Relaxed structures: amorphous B31Si30Mg27Al12 oxide

A learned potential made each cell by melting and quenching, and DFT then relaxed it at 0 K.

A cell of the glass, with its volume free (Al5B13Mg11O62Si12), relaxed in r2SCAN+rVV10:
103
Lattice="10.828 0 0 0 10.828 0 0 0 10.828" pbc="T T T"
O 8.149 7.348 0.03
Al 7.411 5.827 0.36
O 2.202 1.443 0.494
O 6.205 8.688 0.519
O 0.159 2.744 0.624
B 7.551 8.396 0.64
O 3.685 9.901 0.567
Al 3.82 0.816 1.003
O 5.718 0.752 0.996
O 5.788 5.869 0.959
O 2.131 7.859 1.037
O 8.734 1.275 1.11
B 1.346 2.292 1.101
O 0.737 9.737 1.29
O 8.232 9.235 1.496
Mg 9.683 10.382 1.49
O 8.557 5.215 1.73
B 1.652 8.824 1.905
Mg 6.505 10.07 1.987
Mg 10.402 3.914 2.105
B 8.364 1.608 2.342
O 1.527 2.793 2.409
Si 5.435 6.054 2.501
O 3.665 1.319 2.716
O 4.165 6.977 2.818
O 8.858 2.767 2.956
O 7.573 0.74 3.106
O 5.299 4.621 3.198
Si 8.167 5.816 3.21
O 6.839 6.71 3.185
O 2.042 8.993 3.169
Si 2.573 2.176 3.525
O 9.744 10.689 3.511
O 0.274 4.972 3.611
B 8.378 10.577 3.772
O 9.397 6.679 3.914
Al 3.308 7.908 3.938
B 8.434 3.261 4.205
O 8.078 4.552 4.285
O 3.038 3.504 4.397
B 10.416 5.825 4.401
O 7.73 9.601 4.379
Mg 0.628 10.515 4.447
O 1.672 1.323 4.593
Al 4.721 4.058 4.684
O 4.405 8.829 4.894
O 5.624 2.661 5.13
Mg 1.826 4.984 5.204
O 2.296 7.046 5.18
Mg 9.107 8.572 5.25
O 0.25 8.76 5.16
O 8.585 2.446 5.282
O 10.781 5.819 5.722
O 4.23 0.437 5.761
O 4.465 5.208 5.994
Si 1.395 8.103 6.068
Si 5.287 1.566 6.215
Si 4.127 9.68 6.212
Mg 1.548 1.915 6.47
O 6.794 0.969 6.616
O 6.529 6.24 6.609
O 8.651 7.222 6.608
O 2.487 9.316 6.578
O 0.276 0.326 6.731
Si 7.992 2.103 6.74
B 5.21 5.963 6.831
O 8.982 9.996 6.819
O 1.795 3.889 6.906
B 9.765 0.22 7.028
Al 10.148 6.575 7.198
B 7.379 7.171 7.2
O 0.691 7.671 7.46
O 5.021 9.53 7.513
Mg 7.096 9.976 7.544
O 9.192 1.407 7.595
O 4.742 2.257 7.569
O 7.469 3.385 7.555
O 4.671 6.543 7.987
Mg 1.485 10.265 8.045
O 2.419 1.143 8.104
O 7.078 8.069 8.137
Si 2.034 4.362 8.444
O 9.751 5.463 8.424
Si 3.628 2.009 8.712
O 2.472 5.914 8.742
B 3.587 6.678 8.76
B 10.176 4.368 9.03
O 3.16 3.476 9.191
Si 7.595 3.578 9.166
O 0.65 4.048 9.227
Mg 5.712 8.672 9.403
O 6.609 10.584 9.385
O 9.233 3.425 9.497
O 3.717 7.8 9.638
O 7.141 4.961 9.711
O 6.968 2.291 9.925
O 1.642 9.458 9.87
O 4.435 1.325 9.954
Si 6.068 0.972 10.245
O 10.503 10.756 10.288
Mg 9.778 1.742 10.351
Si 2.908 8.703 10.715
B 0.693 10.036 10.718

A cell of the glass, with its volume free (Al4B12Mg11O59Si12), relaxed in r2SCAN+rVV10:
98
Lattice="10.6877 0 0 0 10.6877 0 0 0 10.6877" pbc="T T T"
O 1.033 4.559 0.214
O 8.635 10.342 0.227
O 4.722 2.243 0.562
O 2.308 2.649 0.603
B 7.927 9.164 0.569
B 8.704 1.004 0.741
B 3.452 1.995 0.963
B 6.447 4.732 1.2
Al 4.285 10.347 1.46
O 3.698 8.668 1.635
O 0.573 10.292 1.584
O 3.182 0.936 1.835
O 7.05 3.747 1.848
Si 0.618 4.323 1.77
O 7.408 9.024 1.812
O 8.12 1.423 1.867
Mg 6.141 2.021 1.943
O 6.253 6 1.864
O 0.026 2.868 2.111
O 5.799 0.003 2.187
O 10.07 5.268 2.282
Mg 1.281 1.414 2.417
Mg 8.855 3.346 2.438
O 1.931 4.729 2.641
B 6.884 9.978 2.679
O 10.003 8.089 2.856
Si 0.335 9.346 2.877
O 4.001 6.072 3.366
Si 5.664 6.243 3.378
Al 10.035 6.489 3.529
Mg 3.619 8.109 3.526
O 4.081 3.494 3.621
O 1.673 8.787 3.604
Si 3.083 4.742 3.736
O 5.764 7.778 3.803
O 5.894 2.066 3.881
O 7.383 10.128 3.921
O 10.319 10.489 3.885
O 1.692 1.964 4.194
O 8.395 3.507 4.337
O 8.474 6.333 4.326
O 6.253 5.164 4.445
Mg 7.568 1.4 4.495
B 4.98 2.842 4.458
Mg 7.531 8.226 4.578
Si 7.824 4.909 4.901
O 0.528 6.29 4.911
O 2.474 4.988 5.209
Mg 1.436 8.043 5.423
O 3.357 8.49 5.478
Si 10.245 10.531 5.48
Si 2.019 1.477 5.644
B 1.169 5.218 5.578
O 3.373 0.542 5.682
O 4.864 3.01 5.826
O 8.908 0.705 5.86
O 10.145 8.952 5.986
O 0.867 0.399 6.181
Si 3.84 9.8 6.241
O 5.46 9.921 6.325
O 7.096 1.903 6.517
O 8.008 4.966 6.501
O 7.343 8.358 6.535
O 0.596 4.552 6.604
O 2.052 2.633 6.772
B 8.296 1.351 6.963
B 6.444 9.246 7.008
Si 5.741 2.663 7.127
B 1.035 3.395 7.311
B 10.431 8.572 7.333
O 1.133 8.332 7.462
O 3.378 9.695 7.842
O 6.087 4.067 7.924
Si 7.529 4.906 8.049
O 8.801 1.397 8.159
O 5.085 1.822 8.317
O 9.548 8.429 8.284
O 0.393 3.022 8.421
O 6.576 9.484 8.362
Al 7.835 8.117 8.486
O 7.292 6.417 8.598
Si 1.957 9.255 8.614
Mg 5.014 10.655 8.773
O 8.507 4.07 8.993
O 1.057 10.472 9.003
Al 9.542 2.69 9.102
Mg 4.86 3.526 9.643
O 3.059 4.164 9.577
O 2.342 8.349 9.901
O 4.754 7.339 10.136
O 7.781 8.184 10.342
O 4.347 9.998 10.426
B 2.166 3.848 10.468
Mg 6.434 6.664 10.456
Mg 10.631 10.631 10.463
O 9.566 1.734 10.626
O 6.079 4.737 10.6
Si 3.783 8.415 10.665

A cell of the glass, with its volume free (Al5B13Mg11O62Si12), relaxed in r2SCAN+rVV10:
103
Lattice="10.7467 0 0 0 10.7467 0 0 0 10.7467" pbc="T T T"
O 1.49 7.293 0.06
Mg 10.111 0.067 0.184
B 0.579 6.331 0.399
B 2.772 7.303 0.594
O 3.487 6.153 0.674
O 3.291 8.538 0.917
O 5.601 9.293 1.018
O 8.85 4.71 1.124
O 1.804 2.697 1.202
O 6.764 6.241 1.196
O 4.73 3.105 1.255
O 8.489 10.156 1.289
O 0.745 5.582 1.518
B 4.549 8.631 1.497
Mg 7.446 8.543 1.576
O 10.359 0.845 1.988
Mg 4.931 5.892 1.957
Si 8.115 5.764 2.146
Al 0.627 2.167 2.398
Mg 3.338 2.601 2.425
O 8.784 7.18 2.477
Si 8.985 0.138 2.619
O 4.669 7.891 2.684
Si 0.845 4.962 3.01
O 10.661 3.609 3.059
O 2.457 4.549 3.306
O 8.12 1.242 3.392
O 1.907 1.62 3.441
O 7.798 4.903 3.455
O 6.79 8.678 3.452
B 5.507 8.488 3.689
O 4.914 5.453 3.853
O 9.313 9.895 3.905
Mg 8.331 3.069 4.029
O 0.446 6.009 4.122
O 4.191 3.017 4.201
Mg 8.534 7.998 4.293
O 5.439 1.11 4.43
Si 3.693 4.581 4.412
B 5.453 2.478 4.54
B 1.918 1.64 4.81
O 4.832 8.937 4.806
O 6.491 3.212 4.937
Mg 6.57 5.215 4.965
Al 8.684 0.3 5.163
O 2.666 0.693 5.381
O 9.399 1.911 5.396
O 1.207 2.59 5.492
B 5.805 0.455 5.574
O 3.505 7.13 5.614
O 7.261 7.094 5.569
B 3.842 8.443 5.615
O 7.048 10.701 5.749
Al 0.025 5.923 5.794
O 9.935 7.494 5.922
O 3.34 4.716 5.983
O 9.998 4.361 6.051
Si 10.493 2.831 6.158
O 3.209 9.229 6.521
O 9.219 9.947 6.568
Si 3.351 0.103 6.696
O 4.958 0.403 6.659
Si 2.895 6.114 6.746
B 6.509 6.856 6.677
O 1.323 6.099 6.915
O 6.215 5.544 6.957
Si 9.884 8.584 7.097
Mg 7.199 9.485 7.281
O 5.954 7.94 7.391
O 10.602 2.233 7.652
O 2.651 0.607 8.013
O 0.485 8.8 8.002
O 7.347 2.538 8.112
O 3.6 6.395 8.207
O 8.71 8.076 8.204
Mg 6.473 4.246 8.374
Al 4.751 7.715 8.688
O 7.01 10.559 8.855
Si 7.417 1.355 9.147
Si 10.124 2.384 9.142
O 4.175 9.292 9.224
B 0.412 9.208 9.303
O 4.919 3.608 9.449
O 9.572 3.849 9.429
Al 2.937 10.558 9.508
O 9.028 1.247 9.637
B 8.814 8.261 9.567
O 7.646 5.519 9.698
Mg 3.533 5 9.756
O 1.984 3.888 9.854
O 5.644 6.82 9.888
O 9.923 9.012 10.006
O 1.264 10.02 9.977
O 0.538 1.98 10.195
Mg 5.573 10.394 10.205
Si 9.095 5.065 10.32
O 10.244 6.217 10.288
O 3.993 1.024 10.384
B 6.898 6.599 10.394
O 7.85 7.83 10.431
O 6.431 1.637 10.464
Si 4.945 2.419 10.567
B 1.526 2.933 10.615

A cell of the glass, with its volume free (Al5B11Mg10O58Si12), relaxed in r2SCAN+rVV10:
96
Lattice="10.422 0 0 0 10.422 0 0 0 10.422" pbc="T T T"
O 3.107 3.696 0.079
O 3.808 5.951 0.079
Si 4.556 2.91 0.189
Si 0.435 6.2 0.352
B 2.858 5.019 0.452
O 9.252 3.087 0.553
O 1.682 5.369 0.985
O 8.189 9.598 1.11
O 9.82 0.846 1.191
B 10.126 2.203 1.156
B 8.476 0.5 1.335
Si 8.095 6.349 1.264
Mg 4.344 10.345 1.522
O 9.733 6.102 1.558
Mg 0.911 9.322 1.615
O 0.852 2.608 1.725
O 5.157 2.979 1.669
Mg 7.23 3.289 1.745
O 7.583 1.371 1.833
O 7.142 5.208 1.866
O 2.31 0.339 1.99
O 4.63 8.535 2.105
O 7.685 7.589 2.217
B 8.453 8.805 2.447
Si 1.759 1.673 2.746
O 1.953 7.934 2.667
O 9.822 8.613 2.662
Mg 5.895 7.004 2.779
Si 3.49 7.96 3.131
Mg 0.33 6.951 3.239
O 2.918 2.63 3.284
Al 4.657 2.58 3.356
O 4.121 6.48 3.387
O 4.97 0.782 3.454
O 7.749 9.527 3.521
Mg 7.172 0.983 3.754
O 6.64 2.92 3.766
O 0.709 1.286 3.964
O 1.271 5.33 4.093
O 3.658 8.994 4.433
O 4.778 3.944 4.54
B 6.15 3.971 4.514
Mg 3.246 5.224 4.534
O 9.325 5.898 4.637
O 6.967 7.509 4.6
B 7.304 8.954 4.76
Si 4.655 10.201 4.773
O 6.897 4.978 5.023
O 8.611 1.269 5.088
Si 10.169 1.748 5.168
Si 0.193 4.952 5.209
Si 7.816 6.26 5.229
O 6.166 9.787 5.211
O 10.239 3.374 5.348
O 3.988 0.742 5.891
O 8.312 9.092 5.886
O 3.094 6.313 6.064
O 0.063 0.875 6.554
O 0.652 5.457 6.7
O 8.082 6.679 6.745
Al 8.587 0.444 6.77
Si 1.943 6.474 7.099
B 3.778 0.903 7.237
O 6.571 3.248 7.165
Si 8.062 8.341 7.389
O 1.475 7.932 7.526
O 4.053 3.877 7.578
O 2.634 1.495 7.691
O 8.442 1.898 7.733
B 7.809 3.049 7.732
O 4.752 0.429 8.097
Al 0.958 1.107 8.099
Si 5.514 4.096 8.064
O 6.061 5.648 8.131
O 6.533 7.99 8.095
O 8.003 9.864 8.117
B 5.652 6.949 8.247
O 9.331 7.865 8.336
Mg 2.423 3.508 8.393
O 8.402 4.094 8.421
O 2.44 5.791 8.601
Mg 8.545 6.027 8.581
O 4.375 7.26 8.623
O 0.678 2.736 8.756
Al 0.469 8.523 8.803
O 0.684 10.19 9.11
B 3.549 6.36 9.215
Al 9.795 3.651 9.395
B 4.863 0.404 9.455
O 10.245 5.363 9.543
O 5.686 3.51 9.626
Mg 7.209 8.973 9.876
O 4.15 1.379 10.245
O 7.78 6.839 10.202
O 5.529 9.967 10.223
O 0.761 7.747 10.415

A cell of the glass, with its volume free (Al5B13Mg11O62Si12), relaxed in r2SCAN+rVV10:
103
Lattice="10.5885 0 0 0 10.5885 0 0 0 10.5885" pbc="T T T"
O 5.364 0.315 0.099
O 0.965 7.675 0.052
O 9.928 9.283 0.168
O 5.539 8.411 0.288
Si 9.24 0.163 0.412
Al 6.595 4.194 0.493
B 0.603 8.847 0.59
Al 2.183 6.546 0.722
O 6.754 2.375 0.769
O 0.918 3.316 0.813
O 6.589 6.135 1.008
Mg 2.395 2.129 1.382
O 1.337 9.561 1.458
O 3.508 7.18 1.626
O 1.284 5.663 1.926
O 9.126 0.485 1.99
Si 0.773 4.185 2.141
Mg 5.034 0.379 2.158
O 3.092 0.559 2.375
O 6.644 4.267 2.4
B 4.34 7.48 2.596
Al 6.628 6.059 2.794
Si 1.929 10.141 2.84
O 4.71 8.811 2.858
B 6.555 3.025 2.967
O 9.953 4.105 2.967
O 5.28 2.369 3.062
O 1.801 3.262 3.142
O 9.698 8.824 3.133
O 5.03 6.538 3.422
Si 9.731 10.466 3.38
O 0.692 0.404 3.485
O 7.795 7.082 3.591
O 6.076 10.38 3.818
O 7.477 2.645 3.913
O 2.255 8.962 3.886
B 5.261 9.315 4.046
Si 9.274 7.542 4.076
B 9.901 4.765 4.17
O 10.091 6.127 4.193
B 4.737 2.519 4.35
O 9.032 0.453 4.712
O 3.502 2.081 4.654
Si 2.184 3.061 4.718
O 7.295 4.876 5.243
O 2.506 7.085 5.221
B 2.295 8.488 5.175
O 5.403 3.191 5.322
Si 7.031 3.303 5.343
O 9.815 4.038 5.346
O 2.616 4.522 5.3
O 4.919 8.865 5.287
Mg 7.298 10.368 5.401
Mg 4.652 6.88 5.455
O 9.674 8.217 5.504
O 1.308 2.33 5.828
Mg 9.935 1.933 5.867
B 7.364 5.913 6.2
Si 2.295 5.813 6.272
O 2.239 9.246 6.283
O 6.273 6.641 6.411
O 6.025 0.729 6.593
O 7.597 2.474 6.615
B 9.084 8.476 6.743
O 7.837 9.014 6.722
O 8.537 6.139 6.836
Mg 4.449 10.078 6.834
Al 9.878 5 6.886
O 0.906 5.637 7.024
O 3.606 6.024 7.195
Mg 0.66 9.692 7.302
B 6.682 1.608 7.353
O 10.168 0.827 7.466
Mg 2.665 2.415 7.481
O 9.918 8.405 7.829
Mg 6.703 7.905 7.855
O 3.331 0.636 7.98
O 9.417 3.915 8.163
O 5.397 9.285 8.376
O 3.847 3.628 8.487
O 6.57 1.786 8.703
O 1.183 2.648 8.687
Si 0.292 1.338 8.824
Al 4.058 5.425 8.876
B 2.71 10.554 8.981
O 5.431 6.51 9.134
O 1.316 10.585 9.053
B 9.023 4.606 9.318
Mg 9.671 7.468 9.565
O 7.705 7.566 9.569
Mg 1.014 4.349 9.666
B 4.123 3.264 9.837
O 9.972 5.521 9.759
O 3.292 9.662 9.85
O 7.857 4.377 9.936
O 2.591 5.603 9.889
Si 4.915 9.512 9.879
Si 6.656 1.243 10.226
O 10.042 1.316 10.208
O 7.8 0.103 10.309
Si 6.367 7.111 10.316
O 4.977 4.234 10.37
O 3.559 2.282 10.513

A cell of the glass, with its volume free (Al5B13Mg11O62Si12), relaxed in r2SCAN+rVV10:
103
Lattice="10.6245 0 0 0 10.6245 0 0 0 10.6245" pbc="T T T"
B 1.123 8.534 0.046
O 9.582 2.554 0.133
O 5.666 8.787 0.098
O 4.613 0.799 0.287
B 9.736 4.027 0.269
O 3.876 3.189 0.389
O 8.395 4.675 0.5
Mg 2.949 6.694 0.624
O 1.531 0.968 0.723
B 4.328 4.467 0.708
O 7.975 0.392 0.796
Si 4.928 2.095 1.138
O 6.346 2.856 1.118
O 0.628 9.386 1.088
B 5.698 8.004 1.203
B 1.515 10.462 1.431
O 10.585 4.19 1.518
Mg 0.522 2.347 1.703
O 1.393 6.656 1.673
O 4.547 7.5 1.744
O 3.848 5.071 1.814
O 6.977 7.689 1.755
Si 0.341 5.61 2.235
Si 8.523 0.257 2.3
Mg 7.861 5.725 2.272
O 9.624 6.549 2.353
O 8.675 9.271 2.542
O 2.355 10.299 2.512
O 4.308 1.985 2.627
O 9.979 0.941 2.664
Mg 10.428 8.294 2.697
B 7.385 8.553 2.938
Al 4.434 6.229 3.011
O 1.96 2.645 3.121
O 6.314 9.529 3.138
B 3.218 2.284 3.411
O 7.567 0.877 3.463
B 2.404 9.637 3.713
B 6.509 0.064 3.828
O 0.594 5.197 3.792
O 5.933 5.977 3.829
O 8.334 4.973 3.987
O 1.436 8.698 3.969
B 10.138 1.301 4.071
O 7.669 7.813 4.107
O 3.309 6.522 4.23
O 9.922 2.557 4.419
Al 9.699 5.891 4.507
O 3.36 9.989 4.606
O 10.233 7.588 4.722
O 3.576 2.066 4.767
Mg 1.061 3.531 4.815
O 10.614 0.308 4.875
O 5.755 0.469 4.874
Si 6.642 6.905 4.976
B 0.915 7.823 4.965
Si 4.204 0.635 5.179
Mg 8.462 3.572 5.266
Si 2.764 6.012 5.635
O 2.544 4.444 5.722
O 5.514 7.92 5.68
O 1.597 7.157 5.921
O 9.999 4.93 6.058
O 1.355 2.123 6.263
O 7.384 6.294 6.271
Si 0.602 0.743 6.359
O 7.324 2.913 6.595
O 3.963 0.721 6.789
O 1.596 10.136 6.789
Mg 3.077 2.94 6.923
O 3.8 6.292 6.908
Si 4.756 7.613 7.069
B 10.436 5.522 7.196
O 9.971 0.805 7.409
O 3.865 8.853 7.573
Si 3.018 10.234 7.56
O 1.023 5.306 7.743
O 4.944 3.538 7.831
O 9.577 6.449 7.826
O 9.793 9.102 7.794
Si 6.57 3.363 7.883
Al 7.383 6.452 8.032
B 9.41 10.391 8.076
O 5.685 7.053 8.272
O 7.095 4.803 8.633
Mg 4.469 5.302 8.685
Si 9.677 7.793 8.748
O 2.111 3.13 8.79
O 2.887 0.113 9.045
O 8.506 0.025 9.078
Si 1.443 4.571 9.143
O 8.118 7.697 9.247
O 7.085 2.521 9.287
O 2.709 5.458 9.739
O 10.596 4.574 9.853
O 0.158 7.902 9.904
Mg 2.801 1.774 10.015
Al 8.351 1.528 10.073
Mg 7.5 9.284 10.309
Mg 3.981 9.708 10.332
Al 6.902 4.022 10.441
O 2.451 8.456 10.491
O 5.354 5.012 10.558
